Relaxed structures from a DFT study of these cases:
- dicarbonyl(cyclopentadienyl)(ethyl)ruthenium adsorbed on bare Cu(111)
- the reaction RuCpEt(CO)2 → Ru(C5H5)Et(CO)* + CO* (RuCpEt(CO)2 = dicarbonyl(cyclopentadienyl)(ethyl)ruthenium) on bare Cu(111)
- the reaction RuCpEt(CO)2 → Ru(C5H5)(CO)2* + Et* (RuCpEt(CO)2 = dicarbonyl(cyclopentadienyl)(ethyl)ruthenium) on bare Cu(111)
- the reaction RuCpEt(CO)2 → C9H9O2Ru* + H* (by C-H scission; RuCpEt(CO)2 = dicarbonyl(cyclopentadienyl)(ethyl)ruthenium) on bare Cu(111)

They can include metastable forms and reference structures, such as a clean host or a free molecule. Learned potentials proposed many of the starting structures, and made any amorphous part.

A slab (C9Cu64H10O2Ru), relaxed in r2SCAN+rVV10 with the first 32 atoms held:
86
Lattice="10.07 0 0 -5.035 8.7209 0 0 0 27.5" pbc="T T F"
Cu 0 1.454 6
Cu 2.518 1.454 6
Cu 5.035 1.454 6
Cu 7.552 1.454 6
Cu -1.259 3.634 6
Cu 1.259 3.634 6
Cu 3.776 3.634 6
Cu 6.294 3.634 6
Cu -2.518 5.814 6
Cu 0 5.814 6
Cu 2.518 5.814 6
Cu 5.035 5.814 6
Cu -3.776 7.994 6
Cu -1.259 7.994 6
Cu 1.259 7.994 6
Cu 3.776 7.994 6
Cu 1.259 0.727 8.056
Cu 3.776 0.727 8.056
Cu 6.294 0.727 8.056
Cu 8.811 0.727 8.056
Cu 0 2.907 8.056
Cu 2.518 2.907 8.056
Cu 5.035 2.907 8.056
Cu 7.552 2.907 8.056
Cu -1.259 5.087 8.056
Cu 1.259 5.087 8.056
Cu 3.776 5.087 8.056
Cu 6.294 5.087 8.056
Cu -2.518 7.267 8.056
Cu 0 7.267 8.056
Cu 2.518 7.267 8.056
Cu 5.035 7.267 8.056
Cu 2.507 0.002 10.11
Cu 5.027 0.006 10.098
Cu 7.542 0.005 10.095
Cu 10.064 0.002 10.105
Cu 1.252 2.186 10.096
Cu 3.77 2.184 10.098
Cu 6.284 2.186 10.096
Cu 8.802 2.187 10.094
Cu -0.008 4.366 10.101
Cu 2.51 4.366 10.105
Cu 5.027 4.362 10.098
Cu 7.544 4.364 10.099
Cu -1.267 6.545 10.102
Cu 1.25 6.544 10.104
Cu 3.766 6.544 10.103
Cu 6.287 6.548 10.107
Cu -0.013 1.47 12.121
Cu 2.51 1.468 12.131
Cu 5.027 1.459 12.139
Cu 7.54 1.461 12.124
Cu -1.269 3.639 12.141
Cu 1.247 3.639 12.139
Cu 3.767 3.635 12.14
Cu 6.284 3.637 12.139
Cu -2.523 5.812 12.134
Cu -0.01 5.818 12.143
Cu 2.505 5.819 12.147
Cu 5.021 5.809 12.123
Cu -1.259 8 12.136
Cu 1.248 8.002 12.14
Cu 3.753 8.002 12.128
Cu -3.789 8 12.158
H -4.159 8.262 14.137
H 7.785 1.039 14.708
H -3.671 6.709 14.846
H -1.696 8.217 14.787
H 0.221 1.937 15.008
C -3.8 7.771 15.069
O 3.19 5.689 15.234
C -2.494 8.391 15.525
C 8.336 1.081 15.639
H 2.461 0.753 15.655
C 3.754 6.601 15.657
C -0.416 1.57 15.803
Ru 4.607 8.07 16.399
H -2.156 7.963 16.472
C 7.85 0.678 16.925
H 6.873 0.271 17.131
C -0.063 1.459 17.175
H 0.868 1.769 17.621
C 5.491 6.961 17.584
C 8.877 0.912 17.868
O 6.039 6.285 18.338
H 8.823 0.713 18.927

A slab (C9Cu64H10O2Ru), relaxed in r2SCAN+rVV10 with the first 32 atoms held:
86
Lattice="10.07 0 0 -5.035 8.7209 0 0 0 27.5" pbc="T T F"
Cu 0 1.454 6
Cu 2.518 1.454 6
Cu 5.035 1.454 6
Cu 7.552 1.454 6
Cu -1.259 3.634 6
Cu 1.259 3.634 6
Cu 3.776 3.634 6
Cu 6.294 3.634 6
Cu -2.518 5.814 6
Cu 0 5.814 6
Cu 2.518 5.814 6
Cu 5.035 5.814 6
Cu -3.776 7.994 6
Cu -1.259 7.994 6
Cu 1.259 7.994 6
Cu 3.776 7.994 6
Cu 1.259 0.727 8.056
Cu 3.776 0.727 8.056
Cu 6.294 0.727 8.056
Cu 8.811 0.727 8.056
Cu 0 2.907 8.056
Cu 2.518 2.907 8.056
Cu 5.035 2.907 8.056
Cu 7.552 2.907 8.056
Cu -1.259 5.087 8.056
Cu 1.259 5.087 8.056
Cu 3.776 5.087 8.056
Cu 6.294 5.087 8.056
Cu -2.518 7.267 8.056
Cu 0 7.267 8.056
Cu 2.518 7.267 8.056
Cu 5.035 7.267 8.056
Cu -0.006 0.022 10.1
Cu 2.51 0.006 10.088
Cu 5.026 0.003 10.091
Cu 7.546 0.004 10.085
Cu -1.259 2.197 10.123
Cu 1.243 2.2 10.127
Cu 3.767 2.182 10.084
Cu 6.287 2.187 10.098
Cu -2.508 4.358 10.126
Cu -0.012 4.352 10.13
Cu 2.491 4.358 10.125
Cu 5.032 4.368 10.092
Cu -1.265 6.544 10.091
Cu 1.255 6.54 10.102
Cu 3.763 6.539 10.093
Cu 6.285 6.546 10.078
Cu 2.526 1.448 12.113
Cu 5.019 1.448 12.132
Cu 7.53 1.428 12.109
Cu 3.795 3.617 12.096
Cu 6.267 3.639 12.13
Cu 2.526 5.841 12.139
Cu 5.034 5.83 12.109
Cu -2.534 5.852 12.115
Cu -0.025 5.852 12.113
Cu -3.779 7.997 12.105
Cu -1.269 8.006 12.14
Cu 1.244 8.015 12.127
Cu 3.766 8 12.109
Cu -0.006 1.453 12.176
Cu -1.292 3.638 12.259
Cu 1.242 3.636 12.255
C -1.879 3.586 14.123
C 1.383 4.476 14.089
H 0.274 0.171 14.393
O 2.255 5.205 14.43
O 7.133 3.608 14.644
Ru 0.009 3.279 14.747
H -0.601 5.95 14.861
C 0.3 0.968 15.125
H 2.447 1.577 15.117
C 1.453 1.697 15.527
C -0.551 5.212 15.669
H 8.244 1.103 15.777
C -0.805 1.439 15.881
H -1.568 5.066 16.032
C 1.065 2.618 16.543
H 1.379 5.811 16.497
C -0.345 2.455 16.759
C 0.334 5.712 16.792
H 1.72 3.293 17.071
H -0.007 6.707 17.102
H -0.948 2.999 17.468
H 0.286 5.074 17.677

A slab (C9Cu64H10O2Ru), relaxed in r2SCAN+rVV10 with the first 32 atoms held:
86
Lattice="10.07 0 0 -5.035 8.7209 0 0 0 27.5" pbc="T T F"
Cu 0 1.454 6
Cu 2.518 1.454 6
Cu 5.035 1.454 6
Cu 7.552 1.454 6
Cu -1.259 3.634 6
Cu 1.259 3.634 6
Cu 3.776 3.634 6
Cu 6.294 3.634 6
Cu -2.518 5.814 6
Cu 0 5.814 6
Cu 2.518 5.814 6
Cu 5.035 5.814 6
Cu -3.776 7.994 6
Cu -1.259 7.994 6
Cu 1.259 7.994 6
Cu 3.776 7.994 6
Cu 1.259 0.727 8.056
Cu 3.776 0.727 8.056
Cu 6.294 0.727 8.056
Cu 8.811 0.727 8.056
Cu 0 2.907 8.056
Cu 2.518 2.907 8.056
Cu 5.035 2.907 8.056
Cu 7.552 2.907 8.056
Cu -1.259 5.087 8.056
Cu 1.259 5.087 8.056
Cu 3.776 5.087 8.056
Cu 6.294 5.087 8.056
Cu -2.518 7.267 8.056
Cu 0 7.267 8.056
Cu 2.518 7.267 8.056
Cu 5.035 7.267 8.056
Cu 2.509 0.003 10.098
Cu 5.028 0.002 10.097
Cu 7.544 0.001 10.1
Cu 10.061 0.005 10.103
Cu 1.25 2.186 10.099
Cu 3.768 2.184 10.096
Cu 6.286 2.188 10.108
Cu 8.804 2.185 10.101
Cu -0.008 4.366 10.1
Cu 2.506 4.366 10.096
Cu 5.031 4.364 10.106
Cu 7.542 4.364 10.111
Cu -1.265 6.545 10.097
Cu 1.25 6.544 10.101
Cu 3.766 6.546 10.099
Cu 6.285 6.546 10.101
Cu 5.019 1.45 12.128
Cu -0.007 1.46 12.141
Cu 2.504 1.459 12.129
Cu 7.549 1.451 12.126
Cu -1.26 3.639 12.136
Cu 1.249 3.64 12.142
Cu 3.756 3.639 12.123
Cu -2.523 5.83 12.132
Cu -0.01 5.819 12.141
Cu 2.506 5.818 12.139
Cu 5.019 5.828 12.131
Cu -3.785 8.004 12.14
Cu -1.269 7.999 12.137
Cu 1.246 7.996 12.138
Cu 3.768 7.998 12.141
Cu 6.282 3.639 12.16
H 5.913 3.466 14.144
H 3.452 1.02 14.709
H -3.295 5.783 14.765
H 7.536 3.418 14.861
H 3.438 3.682 15.001
C 6.491 3.655 15.076
O 7.448 0.09 15.292
C 6.341 5.099 15.51
C 3.585 1.556 15.64
H 5.294 5.388 15.632
C 6.761 0.918 15.708
C 3.561 2.962 15.8
Ru 5.643 2.211 16.423
H 6.852 5.287 16.457
C 3.786 0.968 16.931
H -1.194 8.633 17.143
C 3.765 3.262 17.173
C 6.97 2.696 17.614
H 3.779 4.246 17.616
C 3.895 2.018 17.872
O 7.784 3.006 18.369
H 4.05 1.904 18.934

A slab (C9Cu64H10O2Ru), relaxed in r2SCAN+rVV10 with the first 32 atoms held:
86
Lattice="10.07 0 0 -5.035 8.7209 0 0 0 27.5" pbc="T T F"
Cu 0 1.454 6
Cu 2.518 1.454 6
Cu 5.035 1.454 6
Cu 7.552 1.454 6
Cu -1.259 3.634 6
Cu 1.259 3.634 6
Cu 3.776 3.634 6
Cu 6.294 3.634 6
Cu -2.518 5.814 6
Cu 0 5.814 6
Cu 2.518 5.814 6
Cu 5.035 5.814 6
Cu -3.776 7.994 6
Cu -1.259 7.994 6
Cu 1.259 7.994 6
Cu 3.776 7.994 6
Cu 1.259 0.727 8.056
Cu 3.776 0.727 8.056
Cu 6.294 0.727 8.056
Cu 8.811 0.727 8.056
Cu 0 2.907 8.056
Cu 2.518 2.907 8.056
Cu 5.035 2.907 8.056
Cu 7.552 2.907 8.056
Cu -1.259 5.087 8.056
Cu 1.259 5.087 8.056
Cu 3.776 5.087 8.056
Cu 6.294 5.087 8.056
Cu -2.518 7.267 8.056
Cu 0 7.267 8.056
Cu 2.518 7.267 8.056
Cu 5.035 7.267 8.056
Cu -0.008 0.021 10.102
Cu 2.507 0.002 10.085
Cu 5.028 0.004 10.091
Cu 7.546 0.006 10.088
Cu -1.259 2.201 10.127
Cu 1.243 2.197 10.119
Cu 3.766 2.188 10.1
Cu 6.288 2.183 10.086
Cu -2.507 4.358 10.124
Cu -0.006 4.353 10.126
Cu 2.493 4.357 10.125
Cu 5.022 4.368 10.095
Cu -1.269 6.54 10.101
Cu 1.248 6.544 10.09
Cu 3.77 6.546 10.078
Cu 6.29 6.54 10.094
Cu 2.516 1.423 12.103
Cu 5.03 1.447 12.131
Cu 7.524 1.448 12.113
Cu 3.786 3.639 12.134
Cu 6.26 3.618 12.101
Cu -2.539 5.838 12.136
Cu 5.019 5.831 12.112
Cu 0.002 5.854 12.117
Cu 2.513 5.853 12.109
Cu -3.788 7.997 12.12
Cu -1.266 8.011 12.128
Cu 1.25 8.007 12.138
Cu 3.763 7.997 12.106
Cu -0.014 1.453 12.173
Cu 1.263 3.638 12.243
Cu -1.268 3.639 12.261
C 1.854 3.569 14.132
C -1.458 4.428 14.066
H 8.941 0.371 14.45
O -2.321 5.096 14.526
O 2.956 3.572 14.559
Ru 0.012 3.273 14.745
H 0.782 5.902 14.763
H 1.424 0.642 15.228
C 9.312 1.084 15.175
C 0.588 1.216 15.601
C 0.471 5.264 15.598
H 7.468 2.203 15.747
C 8.528 2.041 15.879
H -0.488 5.641 15.951
H 2.458 4.895 16.436
C 0.645 2.254 16.577
C 1.495 5.321 16.714
C -0.686 2.76 16.757
H 1.672 6.369 16.982
H 1.528 2.578 17.103
H -0.987 3.539 17.44
H 1.148 4.82 17.621

A slab (C9Cu64H10O2Ru), relaxed in r2SCAN+rVV10 with the first 32 atoms held:
86
Lattice="10.07 0 0 -5.035 8.7209 0 0 0 27.5" pbc="T T F"
Cu 0 1.454 6
Cu 2.518 1.454 6
Cu 5.035 1.454 6
Cu 7.552 1.454 6
Cu -1.259 3.634 6
Cu 1.259 3.634 6
Cu 3.776 3.634 6
Cu 6.294 3.634 6
Cu -2.518 5.814 6
Cu 0 5.814 6
Cu 2.518 5.814 6
Cu 5.035 5.814 6
Cu -3.776 7.994 6
Cu -1.259 7.994 6
Cu 1.259 7.994 6
Cu 3.776 7.994 6
Cu 1.259 0.727 8.056
Cu 3.776 0.727 8.056
Cu 6.294 0.727 8.056
Cu 8.811 0.727 8.056
Cu 0 2.907 8.056
Cu 2.518 2.907 8.056
Cu 5.035 2.907 8.056
Cu 7.552 2.907 8.056
Cu -1.259 5.087 8.056
Cu 1.259 5.087 8.056
Cu 3.776 5.087 8.056
Cu 6.294 5.087 8.056
Cu -2.518 7.267 8.056
Cu 0 7.267 8.056
Cu 2.518 7.267 8.056
Cu 5.035 7.267 8.056
Cu 2.508 0.005 10.098
Cu 5.028 0.006 10.098
Cu 7.547 0.003 10.095
Cu 10.061 0.002 10.095
Cu 1.251 2.183 10.097
Cu 3.768 2.185 10.102
Cu 6.285 2.184 10.099
Cu 8.803 2.184 10.101
Cu -0.011 4.367 10.111
Cu 2.511 4.366 10.098
Cu 5.026 4.366 10.099
Cu 7.547 4.366 10.11
Cu -1.267 6.542 10.111
Cu 1.251 6.544 10.103
Cu 3.77 6.547 10.096
Cu 6.285 6.545 10.102
Cu -0.006 1.451 12.131
Cu 2.508 1.459 12.143
Cu 5.025 1.46 12.143
Cu 7.54 1.452 12.132
Cu -1.271 3.624 12.144
Cu 1.261 3.632 12.122
Cu 3.767 3.639 12.144
Cu 6.275 3.634 12.131
Cu -2.54 5.825 12.145
Cu 0.001 5.828 12.149
Cu 2.517 5.82 12.131
Cu 5.02 5.82 12.138
Cu -3.789 8.003 12.136
Cu -1.27 8.012 12.126
Cu 1.253 8.007 12.13
Cu 3.767 7.999 12.139
H 0.829 3.91 14.885
C -0.11 4.442 14.93
H 0.529 6.588 14.923
H -1.605 2.786 15.043
C -1.395 3.845 15.033
C -0.265 5.857 14.964
C -2.363 4.902 15.117
C -1.67 6.135 15.079
H -2.116 7.117 15.131
H 6.639 4.775 15.205
H 2.212 5.105 16.437
Ru -0.99 5.021 16.977
H 0.86 3.179 17.411
C 2.044 4.994 17.511
C 0.799 4.186 17.831
H 2.933 4.505 17.927
H 1.998 5.998 17.939
C -1.951 4.068 18.237
C -0.814 6.418 18.174
H 0.687 4.08 18.909
O -0.706 7.299 18.904
O 7.507 3.47 19.005

A slab (C9Cu64H10O2Ru), relaxed in r2SCAN+rVV10 with the first 32 atoms held:
86
Lattice="10.07 0 0 -5.035 8.7209 0 0 0 27.5" pbc="T T F"
Cu 0 1.454 6
Cu 2.518 1.454 6
Cu 5.035 1.454 6
Cu 7.552 1.454 6
Cu -1.259 3.634 6
Cu 1.259 3.634 6
Cu 3.776 3.634 6
Cu 6.294 3.634 6
Cu -2.518 5.814 6
Cu 0 5.814 6
Cu 2.518 5.814 6
Cu 5.035 5.814 6
Cu -3.776 7.994 6
Cu -1.259 7.994 6
Cu 1.259 7.994 6
Cu 3.776 7.994 6
Cu 1.259 0.727 8.056
Cu 3.776 0.727 8.056
Cu 6.294 0.727 8.056
Cu 8.811 0.727 8.056
Cu 0 2.907 8.056
Cu 2.518 2.907 8.056
Cu 5.035 2.907 8.056
Cu 7.552 2.907 8.056
Cu -1.259 5.087 8.056
Cu 1.259 5.087 8.056
Cu 3.776 5.087 8.056
Cu 6.294 5.087 8.056
Cu -2.518 7.267 8.056
Cu 0 7.267 8.056
Cu 2.518 7.267 8.056
Cu 5.035 7.267 8.056
Cu 2.507 0.006 10.096
Cu 5.028 0.004 10.103
Cu 7.543 0.004 10.102
Cu 10.064 0.006 10.096
Cu 1.251 2.183 10.097
Cu 3.766 2.184 10.095
Cu 6.286 2.186 10.099
Cu 8.805 2.184 10.096
Cu -0.009 4.366 10.102
Cu 2.51 4.365 10.102
Cu 5.028 4.364 10.1
Cu 7.543 4.364 10.1
Cu -1.267 6.544 10.103
Cu 1.25 6.546 10.123
Cu 3.768 6.544 10.102
Cu 6.286 6.547 10.097
Cu -0.01 1.458 12.14
Cu 2.507 1.459 12.14
Cu 5.022 1.468 12.132
Cu 7.545 1.468 12.132
Cu -1.274 3.634 12.135
Cu 1.249 3.63 12.126
Cu 3.771 3.634 12.134
Cu 6.283 3.639 12.143
Cu -2.536 5.817 12.135
Cu -0.024 5.811 12.149
Cu 2.52 5.81 12.145
Cu 5.032 5.817 12.135
Cu -3.786 8 12.14
Cu -1.278 8.004 12.124
Cu 1.249 8.016 12.149
Cu 3.776 8.004 12.123
H 6.169 0.166 14.943
C 2.002 5.651 15.042
C 0.067 6.908 15.024
C 2.371 7.02 14.978
H -0.974 7.195 15.037
H 3.382 7.4 14.978
C 1.185 7.808 14.972
H -0.023 4.681 15.115
H 2.678 4.81 15.067
C 0.567 5.583 15.061
H 8.295 0.5 16.57
Ru 1.267 6.683 16.974
C 8.206 0.29 17.639
H 3.837 6.947 17.553
C 2.995 7.532 17.932
H 7.372 0.882 18.02
H 9.117 0.668 18.118
C 0.231 7.671 18.14
C 1.335 5.312 18.213
O -0.423 8.296 18.851
O 1.375 4.444 18.966
H 2.945 7.365 19.008

A slab (C9Cu64H10O2Ru), relaxed in r2SCAN+rVV10 with the first 32 atoms held:
86
Lattice="10.07 0 0 -5.035 8.7209 0 0 0 27.5" pbc="T T F"
Cu 0 1.454 6
Cu 2.518 1.454 6
Cu 5.035 1.454 6
Cu 7.552 1.454 6
Cu -1.259 3.634 6
Cu 1.259 3.634 6
Cu 3.776 3.634 6
Cu 6.294 3.634 6
Cu -2.518 5.814 6
Cu 0 5.814 6
Cu 2.518 5.814 6
Cu 5.035 5.814 6
Cu -3.776 7.994 6
Cu -1.259 7.994 6
Cu 1.259 7.994 6
Cu 3.776 7.994 6
Cu 1.259 0.727 8.056
Cu 3.776 0.727 8.056
Cu 6.294 0.727 8.056
Cu 8.811 0.727 8.056
Cu 0 2.907 8.056
Cu 2.518 2.907 8.056
Cu 5.035 2.907 8.056
Cu 7.552 2.907 8.056
Cu -1.259 5.087 8.056
Cu 1.259 5.087 8.056
Cu 3.776 5.087 8.056
Cu 6.294 5.087 8.056
Cu -2.518 7.267 8.056
Cu 0 7.267 8.056
Cu 2.518 7.267 8.056
Cu 5.035 7.267 8.056
Cu 0.002 0.004 10.11
Cu 2.508 0.008 10.114
Cu 5.023 0.002 10.095
Cu 7.548 0.006 10.094
Cu -1.259 2.18 10.111
Cu 1.255 2.176 10.123
Cu 3.751 2.172 10.131
Cu 6.287 2.196 10.108
Cu -0.004 4.362 10.09
Cu 2.507 4.364 10.091
Cu 5.045 4.35 10.106
Cu 7.529 4.359 10.099
Cu -1.266 6.549 10.088
Cu 1.251 6.546 10.088
Cu -3.782 6.565 10.112
Cu 3.768 6.556 10.089
Cu 5.028 1.432 12.111
Cu 7.542 1.436 12.126
Cu -1.263 3.655 12.096
Cu 1.251 3.651 12.12
Cu 3.754 3.656 12.107
Cu -2.512 5.836 12.103
Cu -0.006 5.827 12.124
Cu 2.506 5.827 12.122
Cu 5.008 5.824 12.085
Cu -1.259 7.982 12.137
Cu 1.25 7.992 12.133
Cu 3.758 8.004 12.138
Cu -0.037 1.45 12.179
Cu 2.502 1.44 12.241
Cu 6.281 3.643 12.222
Cu -3.785 8.001 12.206
C 6.553 3.418 14.016
H 1.03 3.517 14.088
Ru 1.146 0.77 14.436
H 5.849 6.371 14.417
C 2.839 1.481 14.472
H -0.537 2.895 14.6
H 3.559 7.786 14.647
C 0.537 2.83 14.804
O 3.863 1.897 14.858
C 5.711 7.264 15.01
O 6.744 3.308 15.139
C 4.494 8.002 15.147
C -3.398 7.841 15.88
H -2.382 7.501 16.011
C 9.746 0.31 16.092
C 0.855 3.374 16.19
H 0.583 4.434 16.248
H 9.014 1.039 16.403
H 1.92 3.297 16.422
C 1.021 0.213 16.564
H 0.3 2.86 16.977
H 1.482 0.828 17.32

A slab (C9Cu64H10O2Ru), relaxed in r2SCAN+rVV10 with the first 32 atoms held:
86
Lattice="10.07 0 0 -5.035 8.7209 0 0 0 27.5" pbc="T T F"
Cu 0 1.454 6
Cu 2.518 1.454 6
Cu 5.035 1.454 6
Cu 7.552 1.454 6
Cu -1.259 3.634 6
Cu 1.259 3.634 6
Cu 3.776 3.634 6
Cu 6.294 3.634 6
Cu -2.518 5.814 6
Cu 0 5.814 6
Cu 2.518 5.814 6
Cu 5.035 5.814 6
Cu -3.776 7.994 6
Cu -1.259 7.994 6
Cu 1.259 7.994 6
Cu 3.776 7.994 6
Cu 1.259 0.727 8.056
Cu 3.776 0.727 8.056
Cu 6.294 0.727 8.056
Cu 8.811 0.727 8.056
Cu 0 2.907 8.056
Cu 2.518 2.907 8.056
Cu 5.035 2.907 8.056
Cu 7.552 2.907 8.056
Cu -1.259 5.087 8.056
Cu 1.259 5.087 8.056
Cu 3.776 5.087 8.056
Cu 6.294 5.087 8.056
Cu -2.518 7.267 8.056
Cu 0 7.267 8.056
Cu 2.518 7.267 8.056
Cu 5.035 7.267 8.056
Cu 2.52 0.001 10.098
Cu 5.035 0 10.093
Cu 1.254 2.179 10.073
Cu 3.787 2.18 10.118
Cu 6.268 2.168 10.103
Cu 8.804 2.185 10.083
Cu -0.008 4.364 10.074
Cu 2.514 4.379 10.092
Cu 5.026 4.384 10.116
Cu 7.545 4.364 10.087
Cu 3.78 6.545 10.137
Cu 6.267 6.532 10.121
Cu -1.267 6.569 10.103
Cu 1.266 6.556 10.115
Cu 2.519 8.707 10.133
Cu 5.004 8.712 10.116
Cu -0.006 1.47 12.113
Cu 2.476 1.48 12.107
Cu 7.568 1.489 12.093
Cu -1.262 3.643 12.122
Cu 1.238 3.631 12.087
Cu 3.766 3.629 12.119
Cu 6.294 3.617 12.099
Cu -2.505 5.814 12.107
Cu -0.016 5.792 12.079
Cu -3.773 8.018 12.095
Cu 5.021 1.412 12.226
Cu 2.499 5.811 12.161
Cu -1.27 8.019 12.182
Cu 1.238 8.016 12.171
Cu 5.044 5.796 12.268
Cu 3.757 7.998 12.281
C 5.004 0.094 13.962
H -0.882 8.156 14.22
H 0.856 8.204 14.201
C 5.529 6.092 14.411
Ru 3.669 6.367 14.52
C 3.898 8.239 14.48
H 2.264 3.608 14.604
H 0.633 5.736 14.674
H 4.086 1.896 14.792
H 5.849 1.941 14.789
O 6.61 5.94 14.824
O 9.029 0.584 14.942
C 4.984 1.287 14.93
C 2.419 4.503 15.191
C 1.558 5.632 15.223
H 4.991 0.941 15.972
C 3.501 4.75 16.083
C 2.11 6.574 16.137
H 4.327 4.08 16.271
H 1.687 7.536 16.384
C 3.305 6.026 16.689
H 3.937 6.486 17.432

A slab (C9Cu64H10O2Ru), relaxed in r2SCAN+rVV10 with the first 32 atoms held:
86
Lattice="10.07 0 0 -5.035 8.7209 0 0 0 27.5" pbc="T T F"
Cu 0 1.454 6
Cu 2.518 1.454 6
Cu 5.035 1.454 6
Cu 7.552 1.454 6
Cu -1.259 3.634 6
Cu 1.259 3.634 6
Cu 3.776 3.634 6
Cu 6.294 3.634 6
Cu -2.518 5.814 6
Cu 0 5.814 6
Cu 2.518 5.814 6
Cu 5.035 5.814 6
Cu -3.776 7.994 6
Cu -1.259 7.994 6
Cu 1.259 7.994 6
Cu 3.776 7.994 6
Cu 1.259 0.727 8.056
Cu 3.776 0.727 8.056
Cu 6.294 0.727 8.056
Cu 8.811 0.727 8.056
Cu 0 2.907 8.056
Cu 2.518 2.907 8.056
Cu 5.035 2.907 8.056
Cu 7.552 2.907 8.056
Cu -1.259 5.087 8.056
Cu 1.259 5.087 8.056
Cu 3.776 5.087 8.056
Cu 6.294 5.087 8.056
Cu -2.518 7.267 8.056
Cu 0 7.267 8.056
Cu 2.518 7.267 8.056
Cu 5.035 7.267 8.056
Cu -0.004 0.036 10.129
Cu 5.033 0.004 10.091
Cu -1.256 2.176 10.102
Cu 1.253 2.191 10.119
Cu 3.777 2.189 10.082
Cu 6.289 2.184 10.086
Cu 2.486 4.345 10.142
Cu 0.013 4.352 10.119
Cu 5.022 4.391 10.113
Cu 7.543 4.365 10.082
Cu -1.265 6.545 10.084
Cu 1.258 6.544 10.102
Cu 3.762 6.541 10.097
Cu 6.282 6.547 10.079
Cu -2.545 8.708 10.101
Cu 2.532 8.714 10.118
Cu 2.566 1.429 12.067
Cu 5.042 1.455 12.128
Cu 7.534 1.455 12.118
Cu 3.788 3.631 12.122
Cu 6.28 3.641 12.12
Cu -1.318 3.66 12.082
Cu -2.516 5.819 12.111
Cu -0.019 5.829 12.106
Cu 2.492 5.8 12.14
Cu -1.259 7.99 12.122
Cu 1.256 8.003 12.127
Cu 5.03 5.832 12.174
Cu -3.776 7.991 12.173
Cu 3.772 8.007 12.186
Cu 0.001 1.512 12.251
Cu 1.258 3.628 12.332
H 5.032 7.291 13.124
C 0.572 2.546 13.947
H 2.371 1.31 14.508
H -1.184 3.825 14.565
C 1.515 1.89 14.834
C -0.345 3.207 14.865
O 1.173 7.07 15.049
C 1.398 5.941 15.051
C 3.567 4.277 15.174
O 4.717 4.326 15.17
Ru 1.715 4.121 15.324
C 1.164 2.098 16.187
C -0.005 2.92 16.203
H 1.677 1.698 17.048
H -0.526 3.268 17.081
H 2.931 6.773 17.071
C 1.972 4.837 17.371
H 4.051 5.476 17.472
H 0.994 5.23 17.651
C 3.05 5.863 17.661
H 2.151 3.931 17.951
H 3.01 6.156 18.716

A slab (C9Cu64H10O2Ru), relaxed in r2SCAN+rVV10 with the first 32 atoms held:
86
Lattice="10.07 0 0 -5.035 8.7209 0 0 0 27.5" pbc="T T F"
Cu 0 1.454 6
Cu 2.518 1.454 6
Cu 5.035 1.454 6
Cu 7.553 1.454 6
Cu -1.259 3.634 6
Cu 1.259 3.634 6
Cu 3.776 3.634 6
Cu 6.294 3.634 6
Cu -2.517 5.814 6
Cu 0 5.814 6
Cu 2.517 5.814 6
Cu 5.035 5.814 6
Cu -3.776 7.994 6
Cu -1.259 7.994 6
Cu 1.259 7.994 6
Cu 3.776 7.994 6
Cu 1.259 0.727 8.055
Cu 3.776 0.727 8.055
Cu 6.294 0.727 8.055
Cu 8.811 0.727 8.055
Cu 0 2.907 8.055
Cu 2.517 2.907 8.055
Cu 5.035 2.907 8.055
Cu 7.552 2.907 8.055
Cu -1.259 5.087 8.055
Cu 1.259 5.087 8.055
Cu 3.776 5.087 8.055
Cu 6.294 5.087 8.055
Cu -2.518 7.267 8.055
Cu 0 7.267 8.055
Cu 2.518 7.267 8.055
Cu 5.035 7.267 8.055
Cu 2.51 0.001 10.074
Cu 5.03 0.004 10.088
Cu 7.544 0.003 10.091
Cu 10.062 0 10.08
Cu 1.25 2.206 10.1
Cu 3.767 2.191 10.082
Cu 6.287 2.186 10.09
Cu 8.806 2.188 10.082
Cu 0.001 4.378 10.13
Cu 2.501 4.381 10.134
Cu 5.026 4.366 10.089
Cu 7.547 4.367 10.096
Cu -1.243 6.532 10.128
Cu 1.249 6.527 10.148
Cu 3.745 6.533 10.126
Cu 6.289 6.546 10.091
Cu 2.519 1.449 12.084
Cu -0.019 1.451 12.097
Cu 5.023 1.475 12.121
Cu 7.543 1.472 12.125
Cu -1.284 3.613 12.113
Cu 3.785 3.629 12.115
Cu 6.282 3.634 12.136
Cu -2.544 5.817 12.123
Cu 5.045 5.808 12.107
Cu -3.784 8.01 12.107
Cu -1.272 8.023 12.104
Cu 1.246 8.038 12.108
Cu 3.772 8.019 12.109
Cu 1.252 3.634 12.183
Cu -0.027 5.815 12.301
Cu 2.511 5.826 12.306
H 1.499 2.078 14.227
C -0.547 5.837 14.222
C 2.806 6.285 14.246
H -0.094 8.413 14.633
H 1.658 8.632 14.594
O -1.589 6.03 14.732
O 3.728 6.84 14.718
Ru 1.255 5.208 14.774
C 1.471 2.842 14.994
H 3.62 3.394 15.218
C 0.813 8.378 15.244
H -0.704 2.983 15.454
C 2.596 3.51 15.547
C 0.309 3.29 15.673
C 0.99 7.053 15.948
H 5.766 0.469 15.978
C 2.136 4.367 16.586
H 0.117 6.85 16.567
H 1.876 7.083 16.582
C 0.708 4.227 16.663
H 2.752 4.988 17.217
H 0.056 4.731 17.358
